Relaxed crystal structures

NbNiSe2 (Pmna), relaxed in r2SCAN+rVV10:
{"group": "Pmna", "cell": {"a": 7.717, "b": 6.635, "c": 6.049}, "sites": [["Ni", "4h", 0, 0.1345, 0.1398], ["Nb", "4e", 0.2997, 0, 0], ["Se", "4g", 0.25, 0.3197, 0.25], ["Se", "4h", 0, 0.2147, 0.7486]]}

Nb2CSe2 (P63mc), relaxed in r2SCAN+rVV10:
{"group": "P6_3mc", "cell": {"a": 3.29, "c": 18.351}, "sites": [["C", "2b", "1/3", "2/3", 0], ["Nb", "2a", 0, 0, 0.0659], ["Nb", "2b", "1/3", "2/3", 0.4343], ["Se", "2b", "1/3", "2/3", 0.1634], ["Se", "2b", "1/3", "2/3", 0.8367]]}

Nb2NSe2 (P63mc), relaxed in r2SCAN+rVV10:
{"group": "P6_3mc", "cell": {"a": 3.219, "c": 18.877}, "sites": [["N", "2b", "1/3", "2/3", 0], ["Nb", "2a", 0, 0, 0.0676], ["Nb", "2b", "1/3", "2/3", 0.4325], ["Se", "2b", "1/3", "2/3", 0.162], ["Se", "2b", "1/3", "2/3", 0.838]]}

Nb3C2Se2 (P63mc), relaxed in r2SCAN+rVV10:
{"group": "P6_3mc", "cell": {"a": 3.235, "c": 23.805}, "sites": [["Nb", "2b", "1/3", "2/3", 0], ["C", "2b", "1/3", "2/3", 0.5538], ["Nb", "2a", 0, 0, 0.1051], ["Se", "2b", "1/3", "2/3", 0.6815], ["C", "2a", 0, 0, 0.9462], ["Nb", "2b", "1/3", "2/3", 0.3948], ["Se", "2a", 0, 0, 0.8184]]}

Nb2CSe2 (P-3m1), relaxed in r2SCAN+rVV10:
{"group": "P-3m1", "cell": {"a": 3.323, "c": 9.083}, "sites": [["C", "1a", 0, 0, 0], ["Nb", "2d", "1/3", "2/3", 0.1279], ["Se", "2d", "1/3", "2/3", 0.6754]]}

Nb2CSe2 (P-3c1), relaxed in r2SCAN+rVV10:
{"group": "P-3c1", "cell": {"a": 8.792, "c": 18.681}, "sites": [["C", "2b", 0, 0, 0], ["C", "12g", 0.2859, 0.8573, -0.0001], ["Nb", "4d", "1/3", "2/3", 0.062], ["Nb", "12g", 0.1903, 0.2385, 0.0621], ["Nb", "12g", 0.4765, 0.0953, 0.0623], ["Se", "4d", "1/3", "2/3", 0.8418], ["Se", "12g", 0.1898, 0.2386, 0.8425], ["Se", "12g", 0.4765, 0.096, 0.8421]]}

Nb4W9Se26 (P-62c), relaxed in r2SCAN+rVV10:
{"group": "P-62c", "cell": {"a": 12.1, "c": 13.379}, "sites": [["Nb", "2b", 0, 0, 0.25], ["Nb", "6h", 0.4694, 0.8571, 0.25], ["W", "6h", 0.2292, 0.9213, 0.25], ["W", "6h", 0.9217, 0.6903, 0.25], ["W", "6h", 0.8442, 0.3821, 0.25], ["Se", "4f", "1/3", "2/3", 0.6266], ["Se", "12i", 0.1315, 0.1833, 0.3738], ["Se", "12i", 0.357, 0.1006, 0.3725], ["Se", "12i", 0.5947, 0.0354, 0.3756], ["Se", "12i", 0.2818, 0.7952, 0.3736]]}

Nb2CSe2 (P3m1), relaxed in r2SCAN+rVV10:
{"group": "P3m1", "cell": {"a": 3.317, "c": 9.06}, "sites": [["Nb", "1a", 0, 0, 0], ["Nb", "1b", "1/3", "2/3", 0.2593], ["C", "1c", "2/3", "1/3", 0.135], ["Se", "1a", 0, 0, 0.4551], ["Se", "1c", "2/3", "1/3", 0.804]]}
